Relaxed structures: amorphous Zr64Y36 oxynitride with 50% N

A learned potential made each cell by melting and quenching, and DFT then relaxed it at 0 K.

A cell of the glass, with its volume free (N31O30Y15Zr27), relaxed in r2SCAN+rVV10:
103
Lattice="11.2556 0 0 0 11.2556 0 0 0 11.2556" pbc="T T T"
Zr 7.282 1.797 0.089
N 5.284 8.476 0.368
N 2.962 10.918 0.367
O 1.012 4.676 0.64
Zr 6.95 9.727 0.674
N 8.794 3.219 0.77
O 11.135 9.968 0.907
O 3.665 5.542 1.112
Zr 1.896 6.697 1.102
O 8.346 0.177 1.22
N 10.959 7.192 1.289
O 2.847 2.709 1.368
O 11.095 1.589 1.545
N 8.301 8.457 1.613
Zr 3.814 9.406 1.571
O 7.556 5.593 1.831
Y 5.596 6.627 1.784
N 6.246 2.489 1.893
Y 1.861 0.824 1.983
O 5.787 10.685 2.117
Zr 7.808 3.624 2.541
Zr 9.297 6.87 2.509
Zr 9.709 0.333 2.603
Zr 0.422 8.912 2.627
Y 11.174 3.485 2.689
Zr 3.437 4.199 2.734
N 2.282 8.105 2.65
O 5.05 8.343 3.048
Zr 5.051 1.203 3.095
O 3.408 11.101 3.121
O 9.242 2.123 3.431
O 0.331 10.78 3.5
N 1.703 4.558 3.635
O 9.766 5.029 3.612
O 4.649 5.701 3.678
N 10.484 7.899 3.895
Y 6.486 9.646 4.11
O 1.087 1.883 4.184
N 4.077 2.858 4.268
O 8.733 10.648 4.256
O 7.224 3.833 4.537
Y 3.518 7.892 4.621
N 5.996 0.63 4.784
Y 0.376 6.075 4.87
O 7.696 7.823 4.882
Y 8.076 1.599 5.29
Zr 2.279 3.088 5.363
Y 5.351 4.53 5.401
Zr 1.168 0.155 5.502
Zr 9.422 8.791 5.47
Y 8.481 5.233 5.753
N 5.2 8.8 5.848
O 2.446 9.715 5.92
N 2.057 6.866 5.987
O 11.007 9.989 6.309
N 2.776 1.303 6.418
Zr 4.886 1.316 6.405
O 0.905 4.398 6.393
N 10.045 6.928 6.426
N 9.055 3.253 6.546
O 3.6 4.268 6.825
Zr 6.621 7.781 6.935
O 6.064 2.814 7.031
N 6.551 5.718 6.997
N 0.163 1.375 7.056
O 8.042 0.552 7.236
Y 1.175 8.495 7.313
Zr 10.81 3.341 7.514
N 8.346 9.034 7.472
Zr 4.134 9.553 7.494
Zr 2.264 5.681 7.631
N 5.251 0.034 7.979
Y 10.127 11.015 8.242
O 3.138 7.704 8.254
Zr 7.982 2.555 8.365
Zr 9.649 7.576 8.384
Zr 1.776 1.398 8.526
O 0.527 6.352 8.503
N 5.667 8.648 8.644
Y 5.204 4.276 8.677
Zr 7.11 10.519 8.669
N 2.694 10.563 8.848
N 9.535 3.833 9.213
N 10.963 8.964 9.245
N 1.041 3.311 9.353
O 3.324 5.282 9.516
N 3.606 2.216 9.617
N 8.639 1.068 9.664
N 0.418 0.468 9.786
N 6.706 3.174 9.874
Zr 4.206 0.323 10.003
Zr 4.446 7.435 9.977
Y 11.001 5.29 10.197
N 9.241 6.73 10.205
O 5.806 5.92 10.344
O 8.189 9.531 10.275
Zr 1.416 9.992 10.383
O 6.174 0.045 10.599
Y 10.4 2.094 10.681
Zr 2.601 3.689 10.674
Y 7.816 5.005 10.704
N 2.579 8.063 11.097
Zr 9.768 8.56 11.21

A cell of the glass, with its volume free (N28O29Y14Zr25), relaxed in r2SCAN+rVV10:
96
Lattice="11.2502 0 0 0 11.2502 0 0 0 11.2502" pbc="T T T"
N 8.935 9.934 0.047
O 3.179 5.024 0.171
Zr 6.809 5.425 0.188
O 1.403 7.503 0.157
Y 6.197 1.298 0.31
Y 3.596 7.186 0.28
Zr 9.037 7.95 0.353
N 8.74 1.513 0.745
O 6.199 3.375 0.729
Zr 9.466 3.564 0.781
Zr 1.574 4.201 1.115
N 2.043 10.908 1.427
N 2.444 2.364 1.594
N 5.451 6.08 1.688
N 8.348 5.017 1.794
Zr 4.039 10.438 1.839
Zr 8.632 10.935 1.758
Zr 0.421 1.115 1.861
O 6.41 10.984 1.915
Y 0.903 8.915 2.008
N 11 3.253 2.096
O 9.936 7.581 2.18
N 3.749 8.45 2.231
N 10.618 10.723 2.415
O 1.468 5.291 2.84
Y 6.226 4.078 2.929
Zr 5.441 7.469 3.106
Zr 8.825 6.199 3.362
O 7.123 2.057 3.534
N 4.311 0.351 3.612
Zr 3.038 1.942 3.648
O 7.428 7.56 3.708
O 4.294 3.497 3.822
O 8.222 10.32 3.76
O 0.905 1.568 3.862
Zr 6.468 0.077 4.048
Zr 0.095 4.001 3.954
O 0.755 8.836 4.212
Y 3.106 5.289 4.263
O 5.098 6.135 4.56
Y 10.257 10.206 4.593
N 7.716 4.645 4.711
O 10.426 5.756 4.733
O 5.652 9.471 4.804
Zr 8.101 2.596 5.232
N 1.698 3.739 5.181
O 10.146 2.849 5.377
Y 3.821 10.388 5.681
O 2.748 1.107 5.785
Y 0.371 7.466 5.765
N 7.413 0.724 5.89
Y 7.248 8.322 5.877
O 9.563 8.516 5.925
Zr 0.778 1.781 5.976
O 2.327 6.417 6.052
O 0.124 11.156 6.249
Y 5.969 5.155 6.55
Y 9.267 5.114 6.689
O 5.261 7.196 7.02
O 7.592 3.557 7.13
Zr 1.878 4.611 7.189
N 4.009 4.048 7.424
N 7.845 6.599 7.404
N 2.913 9.307 7.389
N 4.921 0.038 7.545
Zr 6.918 0.075 7.751
Y 3.547 1.852 7.786
N 1.356 2.569 7.798
Zr 3.404 7.402 7.755
O 0.37 8.054 7.904
N 11.158 5.02 8.006
N 7.173 9.325 8.068
Y 0.926 10.229 8.059
Y 9.397 8.482 8.257
O 10.142 10.461 8.776
N 2.469 5.882 8.914
Zr 6.429 7.426 8.937
N 9.43 2.229 8.966
Zr 7.605 3.236 9.121
Zr 4.166 10.134 9.126
O 2.465 0.094 9.159
Zr 11.203 3.179 9.217
O 6.791 1.397 9.43
N 5.987 5.125 9.425
Zr 4.036 4.483 9.541
N 4.436 8.097 9.54
Zr 0.559 6.309 9.772
O 3.687 2.518 9.958
O 10.09 7.392 10.038
Zr 9.763 0.567 10.243
O 8.491 4.449 10.401
N 0.33 1.391 10.789
N 7.265 7.348 10.83
N 0.115 4.529 10.86
Zr 2.595 1.036 11.037
N 4.402 11.11 11.077

A cell of the glass, with its volume free (N29O29Y15Zr25), relaxed in r2SCAN+rVV10:
98
Lattice="11.2093 0 0 0 11.2093 0 0 0 11.2093" pbc="T T T"
N 1.946 2.761 0.047
Y 8.559 10.804 0.135
Zr 3.294 1.144 0.243
N 4.771 3.857 0.169
Zr 5.501 6.289 0.362
Zr 8.809 6.921 0.402
Y 0.451 9.662 0.37
Zr 8.645 3.332 0.495
Zr 0.482 3.872 0.844
N 4.943 8.286 0.792
N 2.654 10.51 0.906
N 9.447 8.786 1.134
O 9.544 5.179 1.432
O 6.658 10.385 1.383
O 10.307 2.465 1.464
O 1.32 7.749 1.64
N 7.07 6.624 1.829
Zr 3.613 3.981 1.977
N 3.797 6.084 2.01
Y 6.222 1.309 2.056
O 0.094 10.899 2.12
O 7.468 3.229 2.152
N 3.671 1.646 2.267
Y 3.34 8.496 2.373
Zr 6.575 8.552 2.417
O 1.521 4.38 2.465
Zr 1.977 0.182 2.778
O 8.155 0.626 3.118
Y 10.194 1.231 3.235
Y 7.857 5.028 3.23
Zr 1.071 6.198 3.336
Zr 9.873 8.979 3.29
N 4.56 3.925 3.838
N 5.084 8.306 3.845
N 7.979 9.02 3.979
O 2.627 9.956 3.987
N 1.631 1.704 4.099
Zr 4.475 6.214 4.125
O 2.454 7.23 4.216
N 10.751 7.292 4.205
N 5.5 0.526 4.329
Zr 3.863 2.03 4.436
N 10.676 10.357 4.637
O 6.413 5.827 4.754
Zr 7.42 10.921 4.853
O 10.216 2.117 5.142
O 8.86 4.65 5.177
N 0.835 4.855 5.187
Zr 4.453 10.039 5.308
Y 1.202 8.831 5.414
Zr 0.944 2.772 5.624
Y 7.241 7.682 5.757
Zr 10.232 5.955 5.961
N 3.059 3.148 6.106
N 3.933 6.053 6.224
N 6.207 9.609 6.224
Zr 10.417 0.057 6.429
N 3.511 0.314 6.608
N 8.343 0.457 6.625
Y 5.556 4.548 6.559
O 3.15 8.814 6.613
Y 8.861 2.915 6.697
Zr 2.229 5.15 6.739
N 9.14 7.367 6.964
N 0.561 9.935 7.327
O 0.008 1.765 7.377
O 0.67 6.535 7.494
O 6.334 6.502 7.471
O 9.884 4.579 7.638
Zr 3.522 2.088 7.817
O 7.192 3.712 7.853
Y 4.523 7.532 8.013
Zr 2.662 10.262 8.037
Y 6.487 10.881 8.005
O 5.491 1.51 8.364
N 1.682 3.868 8.427
Y 10.673 8.23 8.437
N 4.528 3.842 8.571
Y 8.021 5.826 8.653
N 4.451 9.619 9.015
Zr 0.004 5.101 9.144
O 2.486 0.858 9.239
Y 0.431 1.722 9.526
Zr 6.027 3.003 9.728
N 9.898 6.611 9.846
O 1.361 8.516 9.864
O 7.21 10.066 9.884
Zr 3.131 4.38 10.004
N 3.885 6.392 9.952
O 10.413 3.506 10.262
O 10.562 11.108 10.324
O 7.476 4.375 10.425
O 7.096 6.994 10.372
N 1.296 5.45 10.835
Zr 5.35 9.918 10.821
O 5.214 0.863 11.036
Zr 2.301 7.145 11.002
O 7.738 1.666 11.079

A cell of the glass, with its volume free (N30O30Y14Zr27), relaxed in r2SCAN+rVV10:
101
Lattice="11.2883 0 0 0 11.2883 0 0 0 11.2883" pbc="T T T"
Zr 5.759 5.929 0.085
N 10.054 6.209 0.154
Y 3.257 7.966 0.249
N 7.309 7.213 0.462
O 9.338 0.695 0.646
O 2.395 1.317 0.821
Zr 1.413 10.645 0.777
Zr 4.216 2.349 0.873
N 11.246 2.999 0.928
N 8.199 3.611 1.036
N 5.339 4.101 1.116
N 11.063 9.384 1.118
N 1.562 6.938 1.165
N 7.018 10.255 1.177
O 3.361 9.9 1.272
O 2.675 3.784 1.488
Zr 0.754 5.115 1.459
Zr 9.13 10.032 1.62
Zr 9.502 2.289 1.83
O 4.619 6.865 1.768
Zr 8.84 6.316 1.918
Y 6.411 8.245 2.429
Zr 6.619 0.241 2.691
N 4.634 1.305 2.738
Zr 6.681 3.762 2.694
Zr 3.709 5.173 2.727
N 8.735 8.231 2.703
Y 1.484 2.277 2.891
N 10.59 5.801 2.928
N 1.482 11.274 2.949
N 7.174 5.631 3.158
Zr 3.486 10.524 3.191
Y 0.716 7.679 3.326
O 7.728 2.083 3.446
N 8.771 11.007 3.385
N 1.677 4.782 3.516
N 5.564 10.09 3.648
O 10.453 2.666 3.753
N 4.922 4.003 4.106
O 2.519 8.875 4.117
Zr 10.859 4.576 4.547
N 10.962 9.246 4.461
O 3.973 6.435 4.591
Zr 8.985 9.062 4.627
Zr 4.337 2.004 4.754
N 6.868 7.924 4.816
Zr 6.017 6.05 4.886
Zr 9.179 1.083 4.972
O 2.406 2.525 5.009
Zr 0.998 10.583 4.987
O 3.17 0.018 5.114
O 1.044 6.783 5.498
O 11.122 0.879 5.649
Zr 6.132 9.591 5.556
Y 2.625 4.804 5.703
O 9.397 5.194 5.804
Zr 2.789 7.938 6.012
N 7.985 10.677 6.059
N 5.246 1.005 6.303
O 0.574 4.273 6.378
O 8.352 2.208 6.453
O 9.333 8.187 6.491
N 4.603 8.837 6.737
O 6.33 5.541 6.787
N 1.821 9.558 6.868
Y 10.617 6.601 7.04
Y 1.135 2.238 7.084
Zr 3.746 10.803 7.064
Zr 7.043 0.894 7.443
O 3.151 6.364 7.356
Y 7.972 4.228 7.522
O 3.065 3.52 7.568
Y 5.444 7.123 8.132
Zr 8.932 9.459 8.073
N 2.439 0.654 8.247
O 10.584 10.88 8.169
O 6.417 2.691 8.414
O 9.456 5.52 8.58
O 5.2 11.157 8.617
Y 4.331 2.012 8.678
Zr 1.133 10.332 8.727
N 7.23 8.383 8.89
N 7.996 11.193 9.041
O 0.129 2.602 9.062
Y 2.869 5.097 9.192
N 10.132 8.219 9.291
O 8.752 2.86 9.499
Y 9.844 0.958 9.744
N 6.976 5.147 9.809
Zr 8.405 6.937 9.967
N 4.321 6.623 10.061
Y 10.22 4.317 10.233
Y 6.449 10.234 10.165
O 3.325 3.103 10.265
O 1.129 4.713 10.444
N 1.707 9.147 10.375
O 0.622 0.436 10.497
Zr 7.04 3.2 10.514
Zr 1.377 2.472 10.715
O 5.617 1.654 10.876
Zr 0.056 7.935 11.025

A cell of the glass, with its volume free (N29O29Y15Zr25), relaxed in r2SCAN+rVV10:
98
Lattice="11.159 0 0 0 11.159 0 0 0 11.159" pbc="T T T"
Y 7.311 1.651 0.197
N 2.164 9.011 0.155
Y 10.979 2.727 0.304
O 7.172 3.996 0.319
N 10.708 0.465 0.374
Y 9.036 6.834 0.586
Zr 9.472 10.195 0.648
O 1.903 3.349 0.853
O 2.601 0.704 0.958
Zr 0.888 7.835 1.014
N 5.507 0.655 1.101
N 4.247 5.428 1.084
Y 3.979 9.931 1.119
N 7.076 6.607 1.464
O 9.393 5.105 1.952
N 10.378 8.664 2.19
O 8.339 10.881 2.215
Zr 7.472 4.506 2.266
O 7.497 2.329 2.375
O 11.105 2.681 2.543
Zr 1.956 1.9 2.569
O 1.304 6.454 2.573
Zr 6.372 0.19 2.879
N 5.415 9.556 2.857
O 2.576 8.97 2.985
Y 3.844 5.184 3.235
Y 11.016 4.831 3.378
Y 6.466 7.596 3.385
N 3.208 3.14 3.463
Y 9.238 1.759 3.578
N 6.146 5.267 3.8
Zr 9.669 9.699 3.835
O 10.749 0.277 3.938
O 2.523 0.525 4.112
Zr 1.307 7.859 4.238
Zr 3.805 9.971 4.302
O 8.228 8.268 4.503
N 8.783 3.695 4.645
O 5.231 0.342 4.715
O 8 11.134 4.785
O 2.87 6.465 4.902
O 0.599 3.771 5.143
N 0.001 6.354 5.108
O 5.336 8.601 5.321
N 11.007 9.07 5.319
Y 3.914 2.15 5.358
Zr 7.003 4.499 5.529
Y 0.845 0.174 5.696
N 2.616 9.227 5.886
Zr 6.791 9.976 5.93
Zr 9.519 7.248 5.974
Zr 1.574 5.296 6.235
Zr 10.064 3.594 6.414
N 5.792 3.03 6.465
Zr 3.901 7.504 6.601
O 2.979 3.851 6.72
N 8.301 5.695 6.674
O 5.275 5.932 6.694
N 10.993 1.837 6.897
N 2.734 1.037 7.037
O 8.03 8.813 7.12
Zr 0.91 8.732 7.346
N 6.014 10.914 7.569
Zr 6.684 1.758 7.743
N 2.095 6.896 7.654
O 8.52 2.798 7.838
N 0.365 4.455 7.785
Zr 3.743 10.556 7.8
Zr 1.618 2.589 7.908
Y 6.828 6.974 7.856
N 10.371 7.539 7.882
Y 4.698 4.289 8.22
N 4.839 8.494 8.168
N 10.788 10.296 8.233
N 2.225 9.533 8.684
Y 9.922 1.116 8.817
Zr 9.283 9.09 8.858
Zr 0.029 6.038 9.038
O 6.48 5.408 9.319
N 6 2.453 9.464
O 3.094 3.376 9.494
O 0.796 1.834 9.608
Zr 8.086 4.142 9.591
O 3.99 5.958 9.628
Zr 6.11 9.621 9.647
Zr 3.083 7.893 9.715
O 7.447 8.004 9.754
O 4.185 10.993 9.808
N 8.149 10.693 10.044
N 9.552 5.404 10.086
Y 1.335 10.841 10.326
O 9.115 2.52 10.395
N 1.369 6.421 10.646
O 10.26 8.503 10.688
Y 4.103 1.769 10.792
N 4.929 8.39 10.901
Zr 2.759 4.895 10.981
Zr 5.659 6.424 11.099

A cell of the glass, with its volume free (N30O30Y14Zr27), relaxed in r2SCAN+rVV10:
101
Lattice="11.2138 0 0 0 11.2138 0 0 0 11.2138" pbc="T T T"
N 9.466 3.141 0.021
N 7.307 9.488 0.04
O 6.075 5.503 0.148
Zr 8.092 1.492 0.205
Zr 8.08 4.695 0.244
Zr 0.074 1.426 0.252
O 6.674 3.041 0.289
Y 1.765 4.6 0.302
O 8.65 7.04 0.254
Zr 9.323 9.703 0.397
O 3.892 3.758 0.949
N 4.398 10.893 1.044
O 5.224 7.95 1.207
Y 2.978 8.518 1.239
O 2.9 6.282 1.366
O 1.104 2.617 1.638
Y 5.161 1.928 1.76
Zr 5.997 10.005 1.804
O 9.966 1.263 1.891
Y 10.228 6.808 1.905
O 0.918 7.979 1.925
N 7.164 0.572 1.953
O 0.358 5.147 2.042
Y 4.848 5.543 2.071
N 8.566 5.009 2.27
O 9.762 9.64 2.369
Y 10.211 3.415 2.514
N 1.709 10.901 2.969
O 5.617 3.644 3.21
Zr 1.846 1.822 3.373
Y 1.859 6.17 3.417
Zr 0.51 9.337 3.445
Y 8.845 0.38 3.532
O 6.35 6.43 3.546
N 4.027 1.318 3.573
N 5.411 9.468 3.787
O 3.928 5.989 4.049
O 8.555 2.759 4.089
Zr 7.334 4.555 4.055
N 10.344 7.365 4.134
N 2.62 8.397 4.088
Zr 3.45 10.503 4.101
N 2.632 3.645 4.209
Y 7.937 7.685 4.24
N 0.198 2.438 4.614
Zr 4.689 7.639 4.814
Zr 4.46 2.882 4.856
O 8.318 9.791 4.855
N 8.27 5.722 5.519
N 0.362 9.775 5.501
O 2.486 0.571 5.563
O 1.244 5.854 5.624
Zr 1.367 3.752 5.832
O 6.189 3.814 5.813
Zr 9.589 2.653 5.856
Zr 10.224 6.204 5.862
Y 6.441 10.173 5.938
N 9.628 0.655 6.049
O 6.464 7.884 5.982
Y 1.677 8.012 6.191
O 4.065 9.668 6.226
N 5.582 1.169 6.405
Zr 9.732 9.496 6.51
Zr 0.606 0.44 6.553
O 10.605 4.36 6.67
O 3.889 6.99 6.836
N 3.214 3.225 6.912
Zr 3.842 0.335 7.152
N 10.087 7.558 7.414
O 0.55 2.415 7.478
Zr 6.503 2.625 7.61
Y 7.14 6.202 7.592
N 8.553 2.659 7.706
Zr 3.933 5.022 7.662
N 7.928 10.126 7.748
N 10.735 10.591 7.979
O 1.96 8.422 8.203
Zr 9.026 0.604 8.311
N 2.18 0.432 8.418
N 5.729 4.46 8.442
Zr 4.015 8.501 8.533
N 4.73 10.416 8.742
Zr 2.294 2.54 8.764
Y 10.211 3.817 8.993
N 5.921 7.794 9.105
N 8.545 5.508 9.316
N 3.089 4.607 9.44
Zr 6.673 10.265 9.361
N 7.221 1.023 9.531
Zr 10.002 6.928 9.483
Y 0.893 9.843 9.485
N 4.129 1.959 9.844
O 0.119 5.599 10.003
O 0.803 2.866 10.164
Zr 4.877 3.838 10.344
Zr 3.532 0.053 10.391
O 3.067 9.051 10.361
N 9.756 0.2 10.555
O 10.647 8.563 10.629
Zr 6.589 7.474 10.979
O 1.532 0.072 11.114
